Relaxed crystal structures

PbLuCuSe3 (Cmcm), relaxed in HSE06:
{"group": "Cmcm", "cell": {"a": 4.029, "b": 13.5, "c": 10.457}, "sites": [["Pb", "4c", 0, 0.2428, 0.25], ["Lu", "4a", 0, 0, 0], ["Cu", "4c", 0, 0.5304, 0.25], ["Se", "4c", 0, 0.9203, 0.25], ["Se", "8f", 0, 0.3613, 0.5618]]}

SrLuCuSe3 (Cmcm), relaxed in HSE06:
{"group": "Cmcm", "cell": {"a": 4.059, "b": 13.545, "c": 10.469}, "sites": [["Sr", "4c", 0, 0.2479, 0.25], ["Lu", "4a", 0, 0, 0], ["Cu", "4c", 0, 0.528, 0.25], ["Se", "4c", 0, 0.9215, 0.25], ["Se", "8f", 0, 0.3631, 0.5626]]}

BaLaCuSe3 (Cmcm), relaxed in HSE06:
{"group": "Cmcm", "cell": {"a": 4.303, "b": 14.051, "c": 11.183}, "sites": [["Ba", "4c", 0, 0.2521, 0.25], ["La", "4a", 0, 0, 0], ["Cu", "4c", 0, 0.5305, 0.25], ["Se", "4c", 0, 0.9282, 0.25], ["Se", "8f", 0, 0.3632, 0.5734]]}

TlCuHfSe3 (Cmcm), relaxed in HSE06:
{"group": "Cmcm", "cell": {"a": 3.867, "b": 14.746, "c": 10.172}, "sites": [["Tl", "4c", 0, 0.2531, 0.25], ["Hf", "4a", 0, 0, 0], ["Cu", "4c", 0, 0.5372, 0.25], ["Se", "4c", 0, 0.935, 0.25], ["Se", "8f", 0, 0.3766, 0.5478]]}

TlCuThSe3 (Cmcm), relaxed in HSE06:
{"group": "Cmcm", "cell": {"a": 4.206, "b": 14.695, "c": 10.906}, "sites": [["Tl", "4c", 0, 0.2504, 0.25], ["Th", "4a", 0, 0, 0], ["Cu", "4c", 0, 0.5304, 0.25], ["Se", "4c", 0, 0.9318, 0.25], ["Se", "8f", 0, 0.3726, 0.5659]]}

TlCuThTeSe2 (Cmcm), relaxed in HSE06:
{"group": "Cmcm", "cell": {"a": 4.25, "b": 15.363, "c": 11.334}, "sites": [["Tl", "4c", 0, 0.2285, 0.25], ["Th", "4a", 0, 0, 0], ["Cu", "4c", 0, 0.5197, 0.25], ["Te", "4c", 0, 0.9134, 0.25], ["Se", "8f", 0, 0.3838, 0.575]]}

LiCuThSe3 (Cmcm), relaxed in HSE06:
{"group": "Cmcm", "cell": {"a": 4.26, "b": 13.872, "c": 10.935}, "sites": [["Li", "4c", 0, 0.7412, 0.25], ["Th", "4a", 0, 0, 0], ["Cu", "4c", 0, 0.5236, 0.25], ["Se", "4c", 0, 0.9236, 0.25], ["Se", "8f", 0, 0.3697, 0.5692]]}

LiCuThSe3 (Cmcm), relaxed in HSE06:
{"group": "Cmcm", "cell": {"a": 4.44, "b": 12.727, "c": 11.19}, "sites": [["Cu", "4c", 0, 0.7339, 0.25], ["Th", "4a", 0, 0, 0], ["Li", "4c", 0, 0.5136, 0.25], ["Se", "4c", 0, 0.9205, 0.25], ["Se", "8f", 0, 0.3663, 0.569]]}

SrCuBSe3 (Cmcm), relaxed in HSE06:
{"group": "Cmcm", "cell": {"a": 4.638, "b": 11.665, "c": 11.509}, "sites": [["B", "4c", 0, 0.7209, 0.25], ["Sr", "4a", 0, 0, 0], ["Cu", "4c", 0, 0.4753, 0.25], ["Se", "4c", 0, 0.8903, 0.25], ["Se", "8f", 0, 0.3601, 0.6028]]}

RaAcCuSe3 (Cmcm), relaxed in HSE06:
{"group": "Cmcm", "cell": {"a": 4.427, "b": 14.352, "c": 11.568}, "sites": [["Ra", "4c", 0, 0.2534, 0.25], ["Ac", "4a", 0, 0, 0], ["Cu", "4c", 0, 0.5337, 0.25], ["Se", "4c", 0, 0.9318, 0.25], ["Se", "8f", 0, 0.3631, 0.5772]]}

AcCuMgSe3 (Cmcm), relaxed in HSE06:
{"group": "Cmcm", "cell": {"a": 4.15, "b": 13.272, "c": 9.991}, "sites": [["Ac", "4c", 0, 0.2475, 0.25], ["Mg", "4a", 0, 0, 0], ["Cu", "4c", 0, 0.5253, 0.25], ["Se", "4c", 0, 0.925, 0.25], ["Se", "8f", 0, 0.3606, 0.5559]]}

Cu2ThSe3 (Cmcm), relaxed in HSE06:
{"group": "Cmcm", "cell": {"a": 4.288, "b": 12.98, "c": 11.048}, "sites": [["Cu", "4c", 0, 0.7372, 0.25], ["Th", "4a", 0, 0, 0], ["Cu", "4c", 0, 0.5257, 0.25], ["Se", "4c", 0, 0.921, 0.25], ["Se", "8f", 0, 0.3619, 0.5675]]}
